Relaxed structures from a DFT study of the rock-salt TiN(001) / fcc Rh(111) junction

They can include metastable forms and reference structures, such as a clean host or a free molecule. Learned potentials proposed many of the starting structures, and made any amorphous part.

The stack (N55Rh80Ti55), relaxed in r2SCAN under constraints:
190
Lattice="9.5768 0 0 -2.9103 10.3691 0 0 0 33" pbc="T T F"
N 0 0 6.5
Ti 4.788 0 6.5
Ti 1.912 0.943 6.5
N 6.7 0.943 6.5
N 3.824 1.885 6.5
Ti 8.612 1.885 6.5
N 0.948 2.828 6.5
Ti 5.736 2.828 6.5
Ti 2.859 3.771 6.5
N 7.648 3.771 6.5
Ti -0.017 4.713 6.5
N 4.771 4.713 6.5
N 1.895 5.656 6.5
Ti 6.683 5.656 6.5
N -0.981 6.599 6.5
Ti 3.807 6.599 6.5
Ti 0.931 7.541 6.5
N 5.719 7.541 6.5
Ti -1.946 8.484 6.5
N 2.843 8.484 6.5
N -0.034 9.426 6.5
Ti 4.755 9.426 6.5
Ti 0 0 8.612
N 4.788 0 8.612
N 1.912 0.943 8.612
Ti 6.7 0.943 8.612
Ti 3.824 1.885 8.612
N 8.612 1.885 8.612
Ti 0.948 2.828 8.612
N 5.736 2.828 8.612
N 2.859 3.771 8.612
Ti 7.648 3.771 8.612
N -0.017 4.713 8.612
Ti 4.771 4.713 8.612
Ti 1.895 5.656 8.612
N 6.683 5.656 8.612
Ti -0.981 6.599 8.612
N 3.807 6.599 8.612
N 0.931 7.541 8.612
Ti 5.719 7.541 8.612
N -1.946 8.484 8.612
Ti 2.843 8.484 8.612
Ti -0.034 9.426 8.612
N 4.755 9.426 8.612
N 0.001 -0.001 10.71
Ti 1.914 0.944 10.716
N 6.7 0.943 10.71
N 3.822 1.888 10.735
Ti 8.609 1.892 10.711
N 0.945 2.832 10.736
Ti 5.728 2.834 10.719
Ti 2.858 3.776 10.722
N 7.647 3.774 10.741
Ti -0.017 4.72 10.723
N 4.771 4.715 10.74
N 1.895 5.656 10.73
Ti 6.684 5.657 10.745
N -0.981 6.597 10.742
Ti 3.807 6.593 10.722
Ti 0.931 7.536 10.723
N 5.72 7.538 10.741
Ti -1.939 8.478 10.72
N 2.845 8.48 10.737
N -0.031 9.423 10.735
Ti 4.758 9.419 10.71
Ti 1.877 10.367 10.714
Ti 6.684 0.941 12.792
Ti 3.802 1.883 12.834
N 8.606 1.891 12.838
Ti 0.935 2.836 12.833
Ti 7.641 3.779 12.844
Ti 5.725 7.535 12.845
Ti 2.857 8.478 12.835
Ti -0.009 9.427 12.833
N 4.76 9.421 12.843
Ti -2.897 10.367 12.791
N 1.91 0.944 12.852
N 5.727 2.829 12.86
N 2.854 3.768 12.871
N -0.025 4.715 12.879
Ti 4.765 4.713 12.858
Ti 1.895 5.659 12.859
N 6.683 5.656 12.891
Ti -0.977 6.6 12.859
N 3.814 6.599 12.878
N 0.936 7.544 12.873
N -1.937 8.483 12.864
N 1.88 10.367 12.856
N 0.002 0.01 14.812
N 6.699 0.934 14.807
N 3.778 1.872 14.937
N 0.911 2.809 14.942
N 1.896 5.654 14.867
N 2.878 8.501 14.943
N 0.012 9.441 14.938
Ti 4.845 0.003 15.004
Ti 1.859 0.936 14.981
Ti 8.564 1.837 14.97
Ti 5.745 2.77 15
N 7.631 3.744 14.969
Ti 2.901 3.752 15.041
N 4.762 4.685 14.956
N -0.973 6.628 14.968
Ti 0.89 7.562 15.042
N 5.734 7.565 14.969
Ti -1.96 8.545 15.008
Ti 4.799 9.473 14.993
Ti 0.032 4.681 15.096
Ti 6.686 5.661 15.061
Ti 3.766 6.631 15.097
Rh 3.075 1.794 17.072
Rh 0.47 2.41 17.065
Rh 7.435 3.089 17.085
Rh 5.927 8.198 17.091
Rh 3.311 8.884 17.073
Rh 0.7 9.498 17.077
Rh 4.836 3.779 17.201
Rh -1.044 7.485 17.173
Rh 8.139 0.486 17.293
Rh 5.594 1.156 17.265
Rh -1.807 10.187 17.26
Rh 2.252 4.378 17.395
Rh -0.312 5 17.446
Rh 6.68 5.643 17.449
Rh 4.101 6.279 17.436
Rh 1.541 6.891 17.372
Rh 2.608 0.23 19.416
Rh 4.483 2.183 19.44
Rh 1.909 2.806 19.45
Rh -2.156 8.625 19.426
Rh 4.839 9.278 19.411
Rh 2.261 9.939 19.404
Rh 0.043 0.883 19.45
Rh 7.052 1.533 19.458
Rh -0.679 3.445 19.487
Rh 6.312 4.102 19.52
Rh 3.009 7.374 19.542
Rh 0.423 8.004 19.469
Rh 3.729 4.759 19.575
Rh 1.153 5.419 19.605
Rh -1.42 6.073 19.594
Rh 5.588 6.728 19.575
Rh 4.087 0.665 21.641
Rh 6.662 0.019 21.655
Rh 1.519 1.309 21.655
Rh 8.522 1.95 21.671
Rh 5.947 2.596 21.683
Rh 3.373 3.233 21.691
Rh 0.795 3.882 21.704
Rh 7.792 4.536 21.707
Rh 5.213 5.194 21.717
Rh 2.636 5.853 21.728
Rh 0.055 6.51 21.727
Rh 7.058 7.165 21.721
Rh 4.48 7.812 21.704
Rh 1.903 8.461 21.678
Rh -0.669 9.099 21.657
Rh 6.331 9.741 21.656
Rh 8.148 0.458 23.864
Rh 5.572 1.107 23.864
Rh 2.996 1.755 23.864
Rh 0.42 2.403 23.864
Rh 7.421 3.051 23.864
Rh 4.845 3.699 23.864
Rh 2.269 4.347 23.864
Rh -0.308 4.995 23.864
Rh 6.693 5.643 23.864
Rh 4.117 6.291 23.864
Rh 1.541 6.939 23.864
Rh -1.035 7.587 23.864
Rh 5.966 8.235 23.864
Rh 3.39 8.883 23.864
Rh 0.813 9.531 23.864
Rh -1.763 10.18 23.864
Rh 2.627 0.25 26.064
Rh 0.05 0.898 26.064
Rh 7.051 1.546 26.064
Rh 4.475 2.194 26.064
Rh 1.899 2.842 26.064
Rh -0.677 3.49 26.064
Rh 6.324 4.138 26.064
Rh 3.747 4.786 26.064
Rh 1.171 5.434 26.064
Rh -1.405 6.082 26.064
Rh 5.596 6.73 26.064
Rh 3.02 7.378 26.064
Rh 0.444 8.026 26.064
Rh -2.132 8.675 26.064
Rh 4.868 9.323 26.064
Rh 2.292 9.971 26.064

The stack (N55Rh80Ti55), relaxed in r2SCAN under constraints:
190
Lattice="9.5768 0 0 -2.9103 10.3691 0 0 0 33" pbc="T T F"
N 0 0 6.5
Ti 4.788 0 6.5
Ti 1.912 0.943 6.5
N 6.7 0.943 6.5
N 3.824 1.885 6.5
Ti 8.612 1.885 6.5
N 0.948 2.828 6.5
Ti 5.736 2.828 6.5
Ti 2.859 3.771 6.5
N 7.648 3.771 6.5
Ti -0.017 4.713 6.5
N 4.771 4.713 6.5
N 1.895 5.656 6.5
Ti 6.683 5.656 6.5
N -0.981 6.599 6.5
Ti 3.807 6.599 6.5
Ti 0.931 7.541 6.5
N 5.719 7.541 6.5
Ti -1.946 8.484 6.5
N 2.843 8.484 6.5
N -0.034 9.426 6.5
Ti 4.755 9.426 6.5
Ti 0 0 8.612
N 4.788 0 8.612
N 1.912 0.943 8.612
Ti 6.7 0.943 8.612
Ti 3.824 1.885 8.612
N 8.612 1.885 8.612
Ti 0.948 2.828 8.612
N 5.736 2.828 8.612
N 2.859 3.771 8.612
Ti 7.648 3.771 8.612
N -0.017 4.713 8.612
Ti 4.771 4.713 8.612
Ti 1.895 5.656 8.612
N 6.683 5.656 8.612
Ti -0.981 6.599 8.612
N 3.807 6.599 8.612
N 0.931 7.541 8.612
Ti 5.719 7.541 8.612
N -1.946 8.484 8.612
Ti 2.843 8.484 8.612
Ti -0.034 9.426 8.612
N 4.755 9.426 8.612
Ti 1.913 0.94 10.713
N 6.703 0.941 10.727
N 3.824 1.886 10.708
Ti 8.614 1.886 10.721
N 0.946 2.831 10.727
Ti 5.737 2.832 10.714
Ti 2.852 3.777 10.716
N 7.645 3.775 10.735
Ti -0.021 4.719 10.722
N 4.77 4.718 10.736
N 1.895 5.659 10.742
Ti 6.683 5.662 10.716
N -0.981 6.601 10.728
Ti 3.807 6.603 10.732
Ti 0.932 7.54 10.729
N 5.719 7.54 10.729
Ti -1.945 8.48 10.718
N 2.844 8.483 10.742
N -0.031 9.424 10.737
Ti 4.758 9.422 10.721
N -2.907 10.366 10.735
Ti 1.886 10.364 10.717
Ti 6.722 0.942 12.816
Ti 3.824 1.885 12.788
Ti 0.928 2.829 12.817
N 5.734 2.831 12.845
N 2.849 3.776 12.85
Ti 7.63 3.777 12.834
Ti 4.76 4.719 12.832
Ti -0.021 9.425 12.835
Ti -2.888 10.366 12.833
N 1.916 0.942 12.851
N 8.613 1.886 12.854
N -0.024 4.715 12.865
Ti 1.887 5.663 12.851
N 6.677 5.655 12.864
Ti -0.983 6.603 12.85
N 3.802 6.6 12.881
N 0.937 7.544 12.881
Ti 5.722 7.544 12.851
N -1.938 8.489 12.865
Ti 2.849 8.482 12.852
N 4.763 9.428 12.867
N 1.89 10.368 12.855
N 3.825 1.889 14.795
N 0.046 0.014 14.934
N 6.74 0.951 14.916
N 0.91 2.827 14.915
N 7.603 3.76 14.934
N 4.748 4.694 14.949
N -0.989 6.598 14.875
N 5.728 7.543 14.88
Ti 4.81 0.063 14.997
Ti 1.974 0.963 14.997
Ti 8.618 1.881 14.971
Ti 5.677 2.811 14.972
Ti 2.837 3.714 14.981
Ti 0.002 4.695 15.013
N 1.881 5.628 14.973
N 2.857 8.514 14.974
N -0.009 9.449 14.953
Ti 4.733 9.451 15.022
Ti 6.731 5.643 15.067
Ti 3.841 6.573 15.074
Ti 0.905 7.577 15.088
Ti -1.99 8.503 15.065
Rh 0.6 0.24 17.069
Rh 7.592 0.893 17.116
Rh 0.051 2.897 17.11
Rh 7.042 3.532 17.058
Rh 4.431 4.172 17.061
Rh 1.83 4.878 17.122
Rh 2.913 9.255 17.123
Rh 0.306 9.974 17.074
Rh 5.097 1.583 17.283
Rh 2.56 2.246 17.286
Rh -0.771 5.494 17.325
Rh 5.515 8.622 17.304
Rh 6.237 6.121 17.423
Rh 3.664 6.756 17.441
Rh 1.075 7.384 17.434
Rh -1.493 8.011 17.408
Rh 4.728 0.009 19.413
Rh 2.147 0.667 19.403
Rh 9.15 1.329 19.373
Rh 6.593 1.988 19.428
Rh 4.025 2.635 19.449
Rh 1.458 3.287 19.445
Rh 8.469 3.915 19.419
Rh 4.397 9.747 19.438
Rh 5.881 4.552 19.462
Rh 3.294 5.203 19.491
Rh 0.709 5.856 19.543
Rh 6.983 9.119 19.508
Rh 7.707 6.516 19.589
Rh 5.132 7.176 19.597
Rh 2.56 7.83 19.58
Rh -0.012 8.48 19.554
Rh 6.22 0.48 21.645
Rh 3.639 1.124 21.649
Rh 1.061 1.77 21.636
Rh 8.07 2.417 21.631
Rh 5.498 3.057 21.655
Rh 2.923 3.702 21.667
Rh 0.349 4.341 21.679
Rh 7.351 4.984 21.689
Rh 4.771 5.637 21.697
Rh 2.19 6.292 21.702
Rh -0.386 6.952 21.716
Rh 6.611 7.61 21.721
Rh 4.033 8.267 21.718
Rh 1.458 8.917 21.707
Rh -1.122 9.565 21.685
Rh 5.882 10.212 21.657
Rh 0.699 0.267 23.855
Rh 7.7 0.915 23.855
Rh 5.124 1.563 23.855
Rh 2.548 2.212 23.855
Rh -0.029 2.86 23.855
Rh 6.972 3.508 23.855
Rh 4.396 4.156 23.855
Rh 1.82 4.804 23.855
Rh -0.756 5.452 23.855
Rh 6.245 6.1 23.855
Rh 3.669 6.748 23.855
Rh 1.092 7.396 23.855
Rh -1.484 8.044 23.855
Rh 5.517 8.692 23.855
Rh 2.941 9.34 23.855
Rh 0.365 9.988 23.855
Rh 4.754 0.058 26.054
Rh 2.178 0.707 26.054
Rh 9.179 1.355 26.054
Rh 6.603 2.003 26.054
Rh 4.026 2.651 26.054
Rh 1.45 3.299 26.054
Rh 8.451 3.947 26.054
Rh 5.875 4.595 26.054
Rh 3.299 5.243 26.054
Rh 0.723 5.891 26.054
Rh 7.723 6.539 26.054
Rh 5.147 7.187 26.054
Rh 2.571 7.835 26.054
Rh -0.005 8.483 26.054
Rh 6.996 9.131 26.054
Rh 4.42 9.78 26.054

The stack (N55Rh80Ti55), relaxed in r2SCAN under constraints:
190
Lattice="9.5768 0 0 -2.9103 10.3691 0 0 0 33" pbc="T T F"
N 0 0 6.5
Ti 4.788 0 6.5
Ti 1.912 0.943 6.5
N 6.7 0.943 6.5
N 3.824 1.885 6.5
Ti 8.612 1.885 6.5
N 0.948 2.828 6.5
Ti 5.736 2.828 6.5
Ti 2.859 3.771 6.5
N 7.648 3.771 6.5
Ti -0.017 4.713 6.5
N 4.771 4.713 6.5
N 1.895 5.656 6.5
Ti 6.683 5.656 6.5
N -0.981 6.599 6.5
Ti 3.807 6.599 6.5
Ti 0.931 7.541 6.5
N 5.719 7.541 6.5
Ti -1.946 8.484 6.5
N 2.843 8.484 6.5
N -0.034 9.426 6.5
Ti 4.755 9.426 6.5
Ti 0 0 8.612
N 4.788 0 8.612
N 1.912 0.943 8.612
Ti 6.7 0.943 8.612
Ti 3.824 1.885 8.612
N 8.612 1.885 8.612
Ti 0.948 2.828 8.612
N 5.736 2.828 8.612
N 2.859 3.771 8.612
Ti 7.648 3.771 8.612
N -0.017 4.713 8.612
Ti 4.771 4.713 8.612
Ti 1.895 5.656 8.612
N 6.683 5.656 8.612
Ti -0.981 6.599 8.612
N 3.807 6.599 8.612
N 0.931 7.541 8.612
Ti 5.719 7.541 8.612
N -1.946 8.484 8.612
Ti 2.843 8.484 8.612
Ti -0.034 9.426 8.612
N 4.755 9.426 8.612
Ti 1.919 0.937 10.716
N 6.703 0.939 10.738
N 3.827 1.882 10.736
Ti 8.617 1.879 10.711
N 0.949 2.827 10.713
Ti 5.734 2.826 10.718
Ti 2.861 3.772 10.715
N 7.647 3.771 10.709
Ti -0.019 4.719 10.709
N 4.769 4.716 10.735
N 1.893 5.66 10.737
Ti 6.676 5.662 10.721
N -0.983 6.602 10.739
Ti 3.807 6.604 10.725
Ti 0.931 7.547 10.719
N 5.719 7.543 10.744
Ti -1.948 8.485 10.736
N 2.843 8.485 10.73
N -0.034 9.425 10.731
Ti 4.754 9.422 10.728
N -2.909 10.366 10.743
Ti 1.88 10.365 10.718
Ti 6.711 0.936 12.838
Ti 3.844 1.886 12.838
N 8.62 1.88 12.841
Ti 0.968 2.828 12.801
Ti 7.64 3.774 12.791
N -0.021 4.719 12.843
Ti 4.748 4.714 12.832
Ti 1.88 5.66 12.834
Ti -0.991 6.604 12.838
N 4.795 0.004 12.869
N 1.921 0.941 12.861
N 5.738 2.827 12.853
N 2.859 3.772 12.858
N 6.674 5.658 12.863
N 3.801 6.597 12.874
N 0.924 7.538 12.869
Ti 5.714 7.543 12.858
N -1.949 8.484 12.885
Ti 2.843 8.483 12.857
Ti -0.029 9.427 12.854
N 4.762 9.427 12.883
Ti -2.902 10.362 12.85
N 0.954 2.838 14.817
N 7.65 3.767 14.802
N 6.733 0.965 14.949
N 3.866 1.897 14.94
N 4.725 4.704 14.942
N 1.855 5.642 14.939
N 2.834 8.486 14.873
N -0.028 9.435 14.889
N 0.019 0.032 14.976
Ti 1.905 0.985 15.022
Ti 8.661 1.943 14.977
Ti 5.798 2.837 14.984
Ti 2.815 3.767 15.007
Ti -0.062 4.678 15
Ti 6.689 5.596 15.007
N -0.997 6.58 14.959
Ti 3.839 6.579 15.033
N 5.709 7.513 14.978
Ti 4.733 0.014 15.065
Ti 0.967 7.519 15.081
Ti -1.934 8.467 15.079
Ti 4.704 9.462 15.099
Rh 0.183 0.763 17.111
Rh 7.15 1.446 17.073
Rh 4.546 2.069 17.086
Rh 4.002 4.723 17.084
Rh 1.395 5.348 17.07
Rh -1.22 6.017 17.081
Rh 5.749 6.742 17.138
Rh 2.777 0.12 17.313
Rh 2.017 2.706 17.262
Rh -0.529 3.367 17.3
Rh 6.502 4.03 17.277
Rh 3.157 7.352 17.34
Rh 0.595 7.969 17.427
Rh -1.971 8.601 17.444
Rh 2.442 9.86 17.42
Rh 5.016 9.233 17.452
Rh 5 3.63 19.429
Rh 2.439 4.293 19.407
Rh -0.139 4.95 19.41
Rh 6.857 5.605 19.42
Rh 8.291 0.413 19.503
Rh 5.706 1.058 19.471
Rh 3.128 1.69 19.468
Rh 0.554 2.326 19.469
Rh 7.565 2.978 19.459
Rh 4.279 6.231 19.451
Rh 1.693 6.859 19.529
Rh -1.612 10.127 19.55
Rh -0.887 7.502 19.569
Rh 6.12 8.154 19.591
Rh 3.548 8.809 19.608
Rh 0.973 9.468 19.596
Rh 3.521 3.199 21.65
Rh 4.237 0.629 21.704
Rh 1.661 1.269 21.699
Rh 8.664 1.912 21.682
Rh 6.091 2.556 21.667
Rh 0.947 3.844 21.658
Rh 7.945 4.49 21.661
Rh 5.368 5.134 21.657
Rh 2.796 5.771 21.676
Rh 0.22 6.417 21.702
Rh 7.219 7.064 21.721
Rh 4.645 7.718 21.731
Rh 2.065 8.373 21.734
Rh -0.514 9.032 21.727
Rh 6.485 9.691 21.715
Rh 3.905 10.346 21.712
Rh 2.765 0.162 23.871
Rh 0.189 0.81 23.871
Rh 7.189 1.458 23.871
Rh 4.613 2.106 23.871
Rh 2.037 2.754 23.871
Rh -0.539 3.403 23.871
Rh 6.462 4.051 23.871
Rh 3.886 4.699 23.871
Rh 1.31 5.347 23.871
Rh -1.266 5.995 23.871
Rh 5.734 6.643 23.871
Rh 3.158 7.291 23.871
Rh 0.582 7.939 23.871
Rh -1.994 8.587 23.871
Rh 5.007 9.235 23.871
Rh 2.431 9.883 23.871
Rh 8.287 0.371 26.07
Rh 5.71 1.019 26.07
Rh 3.134 1.667 26.07
Rh 0.558 2.315 26.07
Rh 7.559 2.963 26.07
Rh 4.983 3.611 26.07
Rh 2.407 4.259 26.07
Rh -0.169 4.907 26.07
Rh 6.831 5.556 26.07
Rh 4.255 6.204 26.07
Rh 1.679 6.852 26.07
Rh -0.897 7.5 26.07
Rh 6.104 8.148 26.07
Rh 3.528 8.796 26.07
Rh 0.952 9.444 26.07
Rh -1.624 10.092 26.07

The stack (N55Rh80Ti55), relaxed in r2SCAN under constraints:
190
Lattice="9.5768 0 0 -2.9103 10.3691 0 0 0 33" pbc="T T F"
N 0 0 6.5
Ti 4.788 0 6.5
Ti 1.912 0.943 6.5
N 6.7 0.943 6.5
N 3.824 1.885 6.5
Ti 8.612 1.885 6.5
N 0.948 2.828 6.5
Ti 5.736 2.828 6.5
Ti 2.859 3.771 6.5
N 7.648 3.771 6.5
Ti -0.017 4.713 6.5
N 4.771 4.713 6.5
N 1.895 5.656 6.5
Ti 6.683 5.656 6.5
N -0.981 6.599 6.5
Ti 3.807 6.599 6.5
Ti 0.931 7.541 6.5
N 5.719 7.541 6.5
Ti -1.946 8.484 6.5
N 2.843 8.484 6.5
N -0.034 9.426 6.5
Ti 4.755 9.426 6.5
Ti 0 0 8.612
N 4.788 0 8.612
N 1.912 0.943 8.612
Ti 6.7 0.943 8.612
Ti 3.824 1.885 8.612
N 8.612 1.885 8.612
Ti 0.948 2.828 8.612
N 5.736 2.828 8.612
N 2.859 3.771 8.612
Ti 7.648 3.771 8.612
N -0.017 4.713 8.612
Ti 4.771 4.713 8.612
Ti 1.895 5.656 8.612
N 6.683 5.656 8.612
Ti -0.981 6.599 8.612
N 3.807 6.599 8.612
N 0.931 7.541 8.612
Ti 5.719 7.541 8.612
N -1.946 8.484 8.612
Ti 2.843 8.484 8.612
Ti -0.034 9.426 8.612
N 4.755 9.426 8.612
Ti 1.913 0.936 10.719
N 6.702 0.939 10.744
N 3.826 1.881 10.737
Ti 8.62 1.878 10.719
N 0.95 2.825 10.737
Ti 5.741 2.82 10.71
Ti 2.857 3.769 10.716
N 7.649 3.77 10.712
Ti -0.015 4.715 10.712
N 4.771 4.714 10.708
N 1.892 5.659 10.735
Ti 6.681 5.663 10.707
N -0.984 6.602 10.738
Ti 3.799 6.604 10.718
Ti 0.929 7.546 10.722
N 5.718 7.544 10.741
Ti -1.946 8.49 10.716
N 2.842 8.485 10.745
N -0.034 9.427 10.73
Ti 4.754 9.426 10.738
N -2.91 10.366 10.738
Ti 1.879 10.362 10.723
Ti 6.708 0.93 12.849
Ti 3.837 1.874 12.834
Ti 0.97 2.827 12.837
N 5.744 2.821 12.838
N 2.862 3.769 12.849
Ti 7.668 3.771 12.796
Ti 4.761 4.717 12.786
Ti 1.868 5.658 12.832
N 6.679 5.661 12.843
Ti -0.998 6.607 12.838
Ti 5.712 7.549 12.845
N 1.918 0.945 12.869
N 8.621 1.882 12.861
N -0.018 4.715 12.856
N 3.798 6.6 12.863
N 0.924 7.539 12.875
N -1.952 8.482 12.872
Ti 2.837 8.483 12.861
Ti -0.035 9.423 12.861
N 4.753 9.425 12.89
Ti -2.904 10.367 12.859
N 1.886 10.367 12.881
N 7.652 3.778 14.816
N 4.774 4.703 14.795
N 0.012 0.016 14.928
N 3.857 1.903 14.943
N 0.991 2.842 14.933
N 1.848 5.641 14.935
N -1.021 6.584 14.937
N -0.037 9.43 14.862
N 6.718 0.969 14.975
Ti 8.6 1.934 15.007
Ti 5.78 2.882 14.973
Ti 2.921 3.779 14.98
Ti -0.064 4.709 15.011
Ti 6.635 5.613 15.006
Ti 3.812 6.53 15.016
N 5.705 7.522 14.959
N 2.835 8.455 14.977
Ti 4.743 0.03 15.117
Ti 1.869 0.956 15.062
Ti 0.959 7.522 15.055
Ti -1.907 8.46 15.122
Ti 4.761 9.406 15.091
Rh 4.262 2.351 17.046
Rh 6.872 1.662 17.078
Rh 1.655 2.97 17.05
Rh 1.124 5.632 17.07
Rh -1.488 6.244 17.061
Rh 5.474 6.916 17.072
Rh 2.872 7.648 17.13
Rh -0.105 0.993 17.23
Rh -0.877 3.607 17.234
Rh 6.16 4.271 17.3
Rh 3.621 4.936 17.27
Rh 2.469 0.387 17.42
Rh 0.281 8.242 17.365
Rh -2.279 8.853 17.455
Rh 4.721 9.495 17.464
Rh 2.127 10.134 17.464
Rh 0.244 2.589 19.437
Rh 2.116 4.538 19.433
Rh -0.439 5.2 19.402
Rh 6.562 5.865 19.413
Rh 3.982 6.52 19.421
Rh 7.995 0.686 19.538
Rh 5.413 1.336 19.489
Rh 2.829 1.972 19.453
Rh 7.252 3.235 19.482
Rh 4.681 3.889 19.478
Rh 1.41 7.131 19.464
Rh 0.997 0.028 19.606
Rh -1.177 7.76 19.558
Rh 5.808 8.407 19.593
Rh 3.238 9.063 19.613
Rh 0.665 9.723 19.632
Rh 2.475 0.464 21.743
Rh -0.106 1.113 21.722
Rh 6.891 1.758 21.704
Rh 4.311 2.407 21.688
Rh 1.736 3.054 21.672
Rh -0.831 3.697 21.688
Rh 6.169 4.339 21.7
Rh 3.593 4.984 21.694
Rh 1.021 5.623 21.676
Rh -1.556 6.258 21.688
Rh 5.441 6.906 21.698
Rh 2.864 7.556 21.707
Rh 0.291 8.206 21.73
Rh -2.28 8.863 21.736
Rh 4.722 9.525 21.743
Rh 2.144 10.18 21.746
Rh 6.528 0.238 23.88
Rh 3.952 0.886 23.88
Rh 1.376 1.534 23.88
Rh 8.377 2.182 23.88
Rh 5.801 2.83 23.88
Rh 3.225 3.478 23.88
Rh 0.648 4.126 23.88
Rh 7.649 4.774 23.88
Rh 5.073 5.422 23.88
Rh 2.497 6.07 23.88
Rh -0.079 6.718 23.88
Rh 6.922 7.366 23.88
Rh 4.345 8.014 23.88
Rh 1.769 8.662 23.88
Rh -0.807 9.311 23.88
Rh 6.194 9.959 23.88
Rh 1.006 0.029 26.079
Rh 8.007 0.677 26.079
Rh 5.431 1.325 26.079
Rh 2.855 1.973 26.079
Rh 0.279 2.621 26.079
Rh 7.28 3.269 26.079
Rh 4.703 3.917 26.079
Rh 2.127 4.565 26.079
Rh -0.449 5.213 26.079
Rh 6.552 5.861 26.079
Rh 3.976 6.509 26.079
Rh 1.4 7.158 26.079
Rh -1.176 7.806 26.079
Rh 5.824 8.454 26.079
Rh 3.248 9.102 26.079
Rh 0.672 9.75 26.079
